Relaxed crystal structures

BiCu24As7S32 (P-42m), relaxed in r2SCANh:
{"group": "P-42m", "cell": {"a": 10.566, "c": 10.511}, "sites": [["Bi", "1a", 0, 0, 0], ["As", "1d", 0.5, 0.5, 0], ["As", "2e", 0.5, 0, 0], ["As", "4n", 0.2511, 0.2511, 0.5008], ["Cu", "1c", 0, 0, 0.5], ["Cu", "1b", 0.5, 0.5, 0.5], ["Cu", "2f", 0.5, 0, 0.5], ["Cu", "4n", 0.253, 0.253, 0.0018], ["Cu", "8o", 0.0003, 0.2546, 0.2558], ["Cu", "8o", 0.501, 0.2506, 0.2491], ["S", "4n", 0.1359, 0.1359, 0.1402], ["S", "4n", 0.38, 0.38, 0.1244], ["S", "8o", 0.6216, 0.1213, 0.1242], ["S", "4n", 0.1294, 0.1294, 0.624], ["S", "4n", 0.372, 0.372, 0.6248], ["S", "8o", 0.3747, 0.131, 0.3784]]}

BiCu24As7S32 (P-42m), relaxed in HSEsol:
{"group": "P-42m", "cell": {"a": 10.506, "c": 10.43}, "sites": [["Bi", "1a", 0, 0, 0], ["As", "1d", 0.5, 0.5, 0], ["As", "2e", 0.5, 0, 0], ["As", "4n", 0.2512, 0.2512, 0.5007], ["Cu", "1c", 0, 0, 0.5], ["Cu", "1b", 0.5, 0.5, 0.5], ["Cu", "2f", 0.5, 0, 0.5], ["Cu", "4n", 0.2531, 0.2531, 0.0013], ["Cu", "8o", -0.0002, 0.2547, 0.2557], ["Cu", "8o", 0.5009, 0.2506, 0.2491], ["S", "4n", 0.1346, 0.1346, 0.1393], ["S", "4n", 0.3804, 0.3804, 0.1241], ["S", "8o", 0.6209, 0.1207, 0.1239], ["S", "4n", 0.13, 0.13, 0.6235], ["S", "4n", 0.3714, 0.3714, 0.6246], ["S", "8o", 0.3739, 0.1316, 0.3785]]}

BiCu23GaAs7S32 (P-42m), relaxed in r2SCANh:
{"group": "P-42m", "cell": {"a": 10.615, "c": 10.544}, "sites": [["Bi", "1a", 0, 0, 0], ["As", "1d", 0.5, 0.5, 0], ["As", "2e", 0.5, 0, 0], ["As", "4n", 0.2544, 0.2544, 0.4961], ["Ga", "1c", 0, 0, 0.5], ["Cu", "1b", 0.5, 0.5, 0.5], ["Cu", "2f", 0.5, 0, 0.5], ["Cu", "4n", 0.2544, 0.2544, -0.0035], ["Cu", "8o", 0.0042, 0.2545, 0.253], ["Cu", "8o", 0.5016, 0.2518, 0.2477], ["S", "4n", 0.1411, 0.1411, 0.1373], ["S", "4n", 0.3794, 0.3794, 0.1226], ["S", "8o", 0.6221, 0.1219, 0.1261], ["S", "4n", 0.1248, 0.1248, 0.6307], ["S", "4n", 0.3739, 0.3739, 0.6253], ["S", "8o", 0.3774, 0.1307, 0.377]]}

Cu24PaAs7S32 (P-42m), relaxed in r2SCANh:
{"group": "P-42m", "cell": {"a": 10.568, "c": 10.522}, "sites": [["Pa", "1a", 0, 0, 0], ["As", "1d", 0.5, 0.5, 0], ["As", "2e", 0.5, 0, 0], ["As", "4n", 0.2511, 0.2511, 0.5007], ["Cu", "1c", 0, 0, 0.5], ["Cu", "1b", 0.5, 0.5, 0.5], ["Cu", "2f", 0.5, 0, 0.5], ["Cu", "4n", 0.2539, 0.2539, -0.0039], ["Cu", "8o", -0.0009, 0.2538, 0.2552], ["Cu", "8o", 0.4997, 0.251, 0.2498], ["S", "4n", 0.138, 0.138, 0.1385], ["S", "4n", 0.3797, 0.3797, 0.1235], ["S", "8o", 0.6209, 0.1214, 0.1256], ["S", "4n", 0.1289, 0.1289, 0.6244], ["S", "4n", 0.3721, 0.3721, 0.6249], ["S", "8o", 0.3743, 0.1307, 0.379]]}

Cu24As7S32At (P-42m), relaxed in r2SCANh:
{"group": "P-42m", "cell": {"a": 10.571, "c": 10.545}, "sites": [["At", "1a", 0, 0, 0], ["As", "1d", 0.5, 0.5, 0], ["As", "2e", 0.5, 0, 0], ["As", "4n", 0.2514, 0.2514, 0.5011], ["Cu", "1c", 0, 0, 0.5], ["Cu", "1b", 0.5, 0.5, 0.5], ["Cu", "2f", 0.5, 0, 0.5], ["Cu", "4n", 0.2526, 0.2526, 0.0002], ["Cu", "8o", 0, 0.2558, 0.2569], ["Cu", "8o", 0.5011, 0.251, 0.2488], ["S", "4n", 0.1408, 0.1408, 0.1456], ["S", "4n", 0.3799, 0.3799, 0.1237], ["S", "8o", 0.6217, 0.1213, 0.1244], ["S", "4n", 0.1295, 0.1295, 0.6241], ["S", "4n", 0.3722, 0.3722, 0.625], ["S", "8o", 0.3754, 0.1316, 0.3792]]}

Cu23ZnAs7PoS32 (Cm), relaxed in r2SCANh:
{"group": "Cm", "cell": {"a": 15.017, "b": 14.936, "c": 10.538, "beta": 89.85}, "sites": [["Po", "2a", 0.9991, 0, 1.0068], ["As", "2a", 0.5026, 0, -0.0027], ["As", "4b", 0.2499, 0.2519, 0.0025], ["As", "2a", 0.2516, 0, 0.5016], ["As", "2a", 0.7486, 0, 0.5008], ["As", "4b", 0.0002, 0.2505, 0.4985], ["Zn", "2a", 0.2556, 0, 0.0005], ["Cu", "2a", 0.7448, 0, -0.0057], ["Cu", "4b", -0.0002, 0.2511, 0.0002], ["Cu", "2a", -0.0001, 0, 0.4977], ["Cu", "2a", 0.5006, 0, 0.5001], ["Cu", "4b", 0.2501, 0.2512, 0.5023], ["Cu", "4b", 0.129, 0.13, 0.2586], ["Cu", "4b", 0.873, 0.1266, 0.2561], ["Cu", "4b", 0.1256, 0.1256, 0.7442], ["Cu", "4b", 0.8713, 0.1259, 0.7437], ["Cu", "4b", 0.3758, 0.1265, 0.2517], ["Cu", "4b", 0.6248, 0.1244, 0.2498], ["Cu", "4b", 0.1239, 0.375, 0.7495], ["Cu", "4b", 0.8773, 0.3753, 0.7489], ["S", "2a", 0.1466, 0, 0.1491], ["S", "2a", 0.8556, 0, 0.14], ["S", "4b", -0.0019, 0.1357, 0.8585], ["S", "2a", 0.3836, 0, 0.1268], ["S", "2a", 0.6202, 0, 0.1225], ["S", "4b", 0.0001, 0.3786, 0.8763], ["S", "4b", 0.3713, 0.2504, 0.125], ["S", "4b", 0.6281, 0.2498, 0.1249], ["S", "4b", 0.2489, 0.3706, 0.8731], ["S", "4b", 0.7503, 0.3692, 0.871], ["S", "2a", 0.129, 0, 0.6229], ["S", "2a", 0.8703, 0, 0.6226], ["S", "4b", 0.0002, 0.129, 0.3735], ["S", "2a", 0.3727, 0, 0.6249], ["S", "2a", 0.6277, 0, 0.6253], ["S", "4b", 0.0006, 0.3721, 0.3751], ["S", "4b", 0.2543, 0.123, 0.3822], ["S", "4b", 0.7469, 0.122, 0.3794], ["S", "4b", 0.1211, 0.2521, 0.6208], ["S", "4b", 0.879, 0.2519, 0.6205]]}

Cu24As7PoS31Cl (Cm), relaxed in r2SCANh:
{"group": "Cm", "cell": {"a": 15.032, "b": 14.88, "c": 10.534, "beta": 89.46}, "sites": [["Po", "2a", 1.0049, 0, 1.0089], ["As", "2a", 0.5025, 0, 0.0007], ["As", "4b", 0.2492, 0.2494, -0.0002], ["As", "2a", 0.2519, 0, 0.5045], ["As", "2a", 0.7478, 0, 0.4985], ["As", "4b", 0, 0.2507, 0.4995], ["Cu", "2a", 0.2687, 0, 0.9836], ["Cu", "2a", 0.7444, 0, 0.9942], ["Cu", "4b", -0.002, 0.2503, -0.0017], ["Cu", "2a", 0.0012, 0, 0.4973], ["Cu", "2a", 0.5003, 0, 0.5004], ["Cu", "4b", 0.2503, 0.2533, 0.5047], ["Cu", "4b", 0.132, 0.14, 0.2729], ["Cu", "4b", 0.8735, 0.126, 0.2522], ["Cu", "4b", 0.1232, 0.126, 0.7474], ["Cu", "4b", 0.8683, 0.1249, 0.7427], ["Cu", "4b", 0.3775, 0.1252, 0.2504], ["Cu", "4b", 0.6247, 0.1269, 0.2482], ["Cu", "4b", 0.1233, 0.3754, 0.7496], ["Cu", "4b", 0.8751, 0.3758, 0.7528], ["Cl", "2a", 0.1662, 0, 0.1615], ["S", "2a", 0.8614, 0, 0.1302], ["S", "4b", 0.9937, 0.1307, 0.8605], ["S", "2a", 0.3837, 0, 0.1246], ["S", "2a", 0.621, 0, 0.1242], ["S", "4b", -0.0004, 0.379, 0.8766], ["S", "4b", 0.3698, 0.2496, 0.1237], ["S", "4b", 0.6264, 0.2526, 0.1227], ["S", "4b", 0.2471, 0.3706, 0.8735], ["S", "4b", 0.7477, 0.3716, 0.8728], ["S", "2a", 0.1281, 0, 0.6243], ["S", "2a", 0.8691, 0, 0.6193], ["S", "4b", -0.0005, 0.1286, 0.3735], ["S", "2a", 0.3725, 0, 0.6262], ["S", "2a", 0.6272, 0, 0.624], ["S", "4b", 0.0009, 0.372, 0.3754], ["S", "4b", 0.2576, 0.1242, 0.386], ["S", "4b", 0.7477, 0.122, 0.3762], ["S", "4b", 0.1203, 0.2514, 0.6223], ["S", "4b", 0.8792, 0.252, 0.6231]]}

Cu23HgAs7PoS32 (Cm), relaxed in r2SCANh:
{"group": "Cm", "cell": {"a": 15.011, "b": 15.064, "c": 10.544, "beta": 89.95}, "sites": [["Po", "2a", 0.9943, 0, 0.99], ["As", "2a", 0.5042, 0, -0.0025], ["As", "4b", 0.2498, 0.2551, 0.0008], ["As", "2a", 0.2509, 0, 0.5008], ["As", "2a", 0.7487, 0, 0.5003], ["As", "4b", -0.0004, 0.2517, 0.4986], ["Hg", "2a", 0.2463, 0, 0.0013], ["Cu", "2a", 0.7482, 0, -0.0019], ["Cu", "4b", -0.0002, 0.2535, 0.0026], ["Cu", "2a", -0.0002, 0, 0.5016], ["Cu", "2a", 0.4999, 0, 0.5], ["Cu", "4b", 0.2498, 0.2505, 0.4972], ["Cu", "4b", 0.1263, 0.1329, 0.2598], ["Cu", "4b", 0.8736, 0.1276, 0.2557], ["Cu", "4b", 0.1236, 0.1283, 0.7386], ["Cu", "4b", 0.8714, 0.1273, 0.7412], ["Cu", "4b", 0.3759, 0.1281, 0.2514], ["Cu", "4b", 0.6247, 0.124, 0.2498], ["Cu", "4b", 0.1243, 0.376, 0.749], ["Cu", "4b", 0.8793, 0.3752, 0.747], ["S", "2a", 0.1238, 0, 0.1581], ["S", "2a", 0.8616, 0, 0.1419], ["S", "4b", -0.0016, 0.1438, 0.855], ["S", "2a", 0.3898, 0, 0.1336], ["S", "2a", 0.6222, 0, 0.1231], ["S", "4b", 0.0005, 0.3793, 0.877], ["S", "4b", 0.3713, 0.2506, 0.1251], ["S", "4b", 0.6283, 0.2488, 0.1253], ["S", "4b", 0.2496, 0.3736, 0.8737], ["S", "4b", 0.7499, 0.3598, 0.863], ["S", "2a", 0.1292, 0, 0.6255], ["S", "2a", 0.87, 0, 0.6243], ["S", "4b", -0.0008, 0.1302, 0.3777], ["S", "2a", 0.3721, 0, 0.6252], ["S", "2a", 0.6276, 0, 0.6244], ["S", "4b", 0.0004, 0.3722, 0.3753], ["S", "4b", 0.2531, 0.1216, 0.379], ["S", "4b", 0.7474, 0.121, 0.3783], ["S", "4b", 0.1216, 0.2545, 0.6179], ["S", "4b", 0.8777, 0.2531, 0.618]]}

Cu24As7PoS31I (Cm), relaxed in r2SCANh:
{"group": "Cm", "cell": {"a": 15.077, "b": 14.957, "c": 10.581, "beta": 89.67}, "sites": [["Po", "2a", 0.9913, 0, 0.9978], ["As", "2a", 0.5036, 0, 0.0004], ["As", "4b", 0.2497, 0.2506, -0.0008], ["As", "2a", 0.2518, 0, 0.5055], ["As", "2a", 0.7478, 0, 0.4997], ["As", "4b", -0.0017, 0.2524, 0.5007], ["Cu", "2a", 0.2757, 0, 0.9687], ["Cu", "2a", 0.7431, 0, 0.9935], ["Cu", "4b", -0.0027, 0.2513, -0.0016], ["Cu", "2a", 0.0004, 0, 0.4976], ["Cu", "2a", 0.5002, 0, 0.4999], ["Cu", "4b", 0.2487, 0.2545, 0.5055], ["Cu", "4b", 0.132, 0.1515, 0.2802], ["Cu", "4b", 0.8734, 0.1272, 0.2537], ["Cu", "4b", 0.123, 0.1264, 0.7448], ["Cu", "4b", 0.8676, 0.1262, 0.74], ["Cu", "4b", 0.3769, 0.1242, 0.2495], ["Cu", "4b", 0.6248, 0.1251, 0.2506], ["Cu", "4b", 0.1238, 0.376, 0.7497], ["Cu", "4b", 0.8768, 0.3767, 0.7529], ["I", "2a", 0.1585, 0, 0.1558], ["S", "2a", 0.8547, 0, 0.1378], ["S", "4b", 0.9939, 0.136, 0.8557], ["S", "2a", 0.3838, 0, 0.1211], ["S", "2a", 0.6209, 0, 0.1242], ["S", "4b", 0.0006, 0.3796, 0.8768], ["S", "4b", 0.37, 0.2493, 0.1241], ["S", "4b", 0.6268, 0.248, 0.1215], ["S", "4b", 0.248, 0.3713, 0.8731], ["S", "4b", 0.7485, 0.3687, 0.8682], ["S", "2a", 0.1281, 0, 0.6243], ["S", "2a", 0.8692, 0, 0.6202], ["S", "4b", -0.0009, 0.131, 0.3764], ["S", "2a", 0.3729, 0, 0.6261], ["S", "2a", 0.6272, 0, 0.6242], ["S", "4b", 0.0004, 0.3726, 0.3752], ["S", "4b", 0.2589, 0.1253, 0.3888], ["S", "4b", 0.7476, 0.1216, 0.3781], ["S", "4b", 0.1192, 0.2526, 0.6222], ["S", "4b", 0.8782, 0.2538, 0.6226]]}

BiCu24As7SeS31 (Cm), relaxed in r2SCANh:
{"group": "Cm", "cell": {"a": 14.969, "b": 14.965, "c": 10.526, "beta": 90.01}, "sites": [["Bi", "2a", 0.9967, 0, 0.9974], ["As", "2a", 0.5003, 0, -0.0005], ["As", "4b", 0.25, 0.2503, -0.0003], ["As", "2a", 0.2508, 0, 0.5012], ["As", "2a", 0.7485, 0, 0.5009], ["As", "4b", -0.0012, 0.2517, 0.4999], ["Cu", "2a", 0.2582, 0, 0.9944], ["Cu", "2a", 0.7466, 0, 1.0009], ["Cu", "4b", -0.0011, 0.2529, -0.002], ["Cu", "2a", -0.0006, 0, 0.5001], ["Cu", "2a", 0.4997, 0, 0.5004], ["Cu", "4b", 0.2489, 0.2505, 0.5004], ["Cu", "4b", 0.1277, 0.1354, 0.2623], ["Cu", "4b", 0.8725, 0.1273, 0.2555], ["Cu", "4b", 0.1264, 0.1272, 0.7438], ["Cu", "4b", 0.8722, 0.1274, 0.7438], ["Cu", "4b", 0.3763, 0.1251, 0.2486], ["Cu", "4b", 0.6243, 0.1244, 0.2499], ["Cu", "4b", 0.125, 0.3758, 0.7504], ["Cu", "4b", 0.8752, 0.376, 0.7511], ["Se", "2a", 0.1369, 0, 0.1437], ["S", "2a", 0.8626, 0, 0.1403], ["S", "4b", 0.9993, 0.1363, 0.8589], ["S", "2a", 0.3805, 0, 0.1237], ["S", "2a", 0.6199, 0, 0.1237], ["S", "4b", 0.0001, 0.38, 0.8754], ["S", "4b", 0.3713, 0.2501, 0.1244], ["S", "4b", 0.6281, 0.2482, 0.1231], ["S", "4b", 0.2498, 0.3715, 0.8753], ["S", "4b", 0.7497, 0.3706, 0.8739], ["S", "2a", 0.1289, 0, 0.6239], ["S", "2a", 0.8701, 0, 0.6239], ["S", "4b", -0.0007, 0.1301, 0.3772], ["S", "2a", 0.3717, 0, 0.625], ["S", "2a", 0.6278, 0, 0.6249], ["S", "4b", -0.0001, 0.3723, 0.3754], ["S", "4b", 0.2541, 0.1223, 0.3793], ["S", "4b", 0.7472, 0.1217, 0.3785], ["S", "4b", 0.1208, 0.2529, 0.6217], ["S", "4b", 0.8772, 0.2532, 0.6216]]}

Cu24As7PoS31Br (Cm), relaxed in r2SCANh:
{"group": "Cm", "cell": {"a": 15.056, "b": 14.905, "c": 10.552, "beta": 89.53}, "sites": [["Po", "2a", 1.0007, 0, 1.0062], ["As", "2a", 0.5031, 0, 0.0006], ["As", "4b", 0.2493, 0.2498, -0.0005], ["As", "2a", 0.2518, 0, 0.5049], ["As", "2a", 0.7478, 0, 0.4988], ["As", "4b", -0.0008, 0.2513, 0.5], ["Cu", "2a", 0.2731, 0, 0.9752], ["Cu", "2a", 0.7437, 0, 0.9935], ["Cu", "4b", -0.0024, 0.2505, -0.0017], ["Cu", "2a", 0.0009, 0, 0.4971], ["Cu", "2a", 0.5002, 0, 0.5002], ["Cu", "4b", 0.2496, 0.2539, 0.5054], ["Cu", "4b", 0.1322, 0.1459, 0.2772], ["Cu", "4b", 0.8734, 0.1264, 0.2525], ["Cu", "4b", 0.1228, 0.126, 0.7466], ["Cu", "4b", 0.8679, 0.1252, 0.7417], ["Cu", "4b", 0.3773, 0.1248, 0.25], ["Cu", "4b", 0.6247, 0.1264, 0.2491], ["Cu", "4b", 0.1234, 0.3757, 0.7495], ["Cu", "4b", 0.8758, 0.3761, 0.7528], ["Br", "2a", 0.165, 0, 0.1599], ["S", "2a", 0.8589, 0, 0.1322], ["S", "4b", 0.9934, 0.132, 0.859], ["S", "2a", 0.384, 0, 0.1229], ["S", "2a", 0.621, 0, 0.1243], ["S", "4b", 0, 0.3792, 0.8766], ["S", "4b", 0.3698, 0.2495, 0.1237], ["S", "4b", 0.6264, 0.2509, 0.122], ["S", "4b", 0.2473, 0.3709, 0.8732], ["S", "4b", 0.7479, 0.3704, 0.8704], ["S", "2a", 0.1279, 0, 0.6241], ["S", "2a", 0.8691, 0, 0.6193], ["S", "4b", -0.0007, 0.1295, 0.3745], ["S", "2a", 0.3726, 0, 0.626], ["S", "2a", 0.6272, 0, 0.6239], ["S", "4b", 0.0007, 0.3722, 0.3753], ["S", "4b", 0.2583, 0.1248, 0.3875], ["S", "4b", 0.7477, 0.1219, 0.3768], ["S", "4b", 0.1196, 0.2517, 0.6224], ["S", "4b", 0.8789, 0.2525, 0.6231]]}

NaBiCu23As7S32 (P-42m), relaxed in HSEsol:
{"group": "P-42m", "cell": {"a": 10.623, "c": 10.346}, "sites": [["Bi", "1a", 0, 0, 0], ["As", "1d", 0.5, 0.5, 0], ["As", "2e", 0.5, 0, 0], ["As", "4n", 0.2578, 0.2578, 0.5041], ["Na", "1c", 0, 0, 0.5], ["Cu", "1b", 0.5, 0.5, 0.5], ["Cu", "2f", 0.5, 0, 0.5], ["Cu", "4n", 0.2524, 0.2524, 0.0013], ["Cu", "8o", 0.0041, 0.2588, 0.2555], ["Cu", "8o", 0.5005, 0.2509, 0.2469], ["S", "4n", 0.1341, 0.1341, 0.1406], ["S", "4n", 0.3803, 0.3803, 0.1227], ["S", "8o", 0.6201, 0.1195, 0.1236], ["S", "4n", 0.1463, 0.1463, 0.6376], ["S", "4n", 0.3767, 0.3767, 0.6273], ["S", "8o", 0.3749, 0.1343, 0.3802]]}

AgBiCu23As7S32 (P-42m), relaxed in r2SCANh:
{"group": "P-42m", "cell": {"a": 10.633, "c": 10.478}, "sites": [["Bi", "1a", 0, 0, 0], ["As", "1d", 0.5, 0.5, 0], ["As", "2e", 0.5, 0, 0], ["As", "4n", 0.2551, 0.2551, 0.5027], ["Ag", "1c", 0, 0, 0.5], ["Cu", "1b", 0.5, 0.5, 0.5], ["Cu", "2f", 0.5, 0, 0.5], ["Cu", "4n", 0.2525, 0.2525, 0.0022], ["Cu", "8o", 0.0032, 0.2579, 0.2548], ["Cu", "8o", 0.5005, 0.2508, 0.248], ["S", "4n", 0.1356, 0.1356, 0.1411], ["S", "4n", 0.3799, 0.3799, 0.1236], ["S", "8o", 0.6207, 0.1209, 0.1237], ["S", "4n", 0.14, 0.14, 0.6335], ["S", "4n", 0.375, 0.375, 0.6264], ["S", "8o", 0.3754, 0.1323, 0.3794]]}

AgBiCu23As7S32 (Cm), relaxed in r2SCANh:
{"group": "Cm", "cell": {"a": 15.016, "b": 15.047, "c": 10.485, "beta": 90.04}, "sites": [["Bi", "2a", 0.9967, 0, 0.9998], ["As", "2a", 0.5029, 0, 0.0015], ["As", "4b", 0.25, 0.2539, -0.0019], ["As", "2a", 0.2511, 0, 0.5004], ["As", "2a", 0.7491, 0, 0.5003], ["As", "4b", -0.0003, 0.2514, 0.4989], ["Ag", "2a", 0.2494, 0, -0.0032], ["Cu", "2a", 0.7476, 0, 0.0028], ["Cu", "4b", 0.0001, 0.2534, -0.0016], ["Cu", "2a", 0.0003, 0, 0.5004], ["Cu", "2a", 0.4995, 0, 0.5005], ["Cu", "4b", 0.25, 0.2499, 0.4997], ["Cu", "4b", 0.1279, 0.131, 0.2571], ["Cu", "4b", 0.8723, 0.1274, 0.2564], ["Cu", "4b", 0.1236, 0.1281, 0.7414], ["Cu", "4b", 0.8731, 0.1269, 0.743], ["Cu", "4b", 0.3757, 0.1276, 0.2493], ["Cu", "4b", 0.6243, 0.1251, 0.25], ["Cu", "4b", 0.1253, 0.3764, 0.75], ["Cu", "4b", 0.8782, 0.3756, 0.7495], ["S", "2a", 0.1238, 0, 0.1524], ["S", "2a", 0.863, 0, 0.1424], ["S", "4b", 0.9994, 0.1364, 0.8604], ["S", "2a", 0.3885, 0, 0.1319], ["S", "2a", 0.6224, 0, 0.1256], ["S", "4b", 0.001, 0.3803, 0.8764], ["S", "4b", 0.3712, 0.2509, 0.1234], ["S", "4b", 0.6289, 0.249, 0.1236], ["S", "4b", 0.2504, 0.3747, 0.8749], ["S", "4b", 0.7499, 0.3601, 0.8653], ["S", "2a", 0.1296, 0, 0.6245], ["S", "2a", 0.8707, 0, 0.6234], ["S", "4b", -0.0001, 0.1305, 0.3769], ["S", "2a", 0.3717, 0, 0.6257], ["S", "2a", 0.6282, 0, 0.624], ["S", "4b", -0.0001, 0.3717, 0.3754], ["S", "4b", 0.253, 0.1218, 0.3779], ["S", "4b", 0.7473, 0.1217, 0.3786], ["S", "4b", 0.1213, 0.2536, 0.6205], ["S", "4b", 0.8786, 0.2527, 0.621]]}

AgBiCu23As7S32 (Cmm2), relaxed in r2SCANh:
{"group": "Cmm2", "cell": {"a": 14.973, "b": 15.083, "c": 10.63}, "sites": [["Bi", "2a", 0, 0, 0.9488], ["As", "2b", 0, 0.5, -0.0017], ["As", "4c", 0.25, 0.25, 0.004], ["As", "4d", 0.2553, 0, 0.4991], ["As", "4e", 0, 0.263, 0.5042], ["Ag", "2a", 0, 0, 0.5116], ["Cu", "2b", 0, 0.5, 0.4995], ["Cu", "4c", 0.25, 0.25, 0.4902], ["Cu", "4d", 0.28, 0, 0.9668], ["Cu", "4e", 0, 0.2525, 0.0012], ["Cu", "8f", 0.124, 0.1309, 0.261], ["Cu", "8f", 0.1276, 0.1332, 0.7322], ["Cu", "8f", 0.3753, 0.1258, 0.2473], ["Cu", "8f", 0.1264, 0.3787, 0.7564], ["S", "4d", 0.0718, 0, 0.1831], ["S", "4e", 0, 0.153, 0.8409], ["S", "4d", 0.3807, 0, 0.1244], ["S", "4e", 0, 0.3798, 0.8777], ["S", "8f", 0.3727, 0.2513, 0.1256], ["S", "8f", 0.2543, 0.37, 0.8766], ["S", "4d", 0.1431, 0, 0.6355], ["S", "4e", 0, 0.1461, 0.3861], ["S", "4d", 0.3752, 0, 0.6236], ["S", "4e", 0, 0.3775, 0.373], ["S", "8f", 0.2513, 0.1198, 0.373], ["S", "8f", 0.126, 0.2613, 0.6172]]}
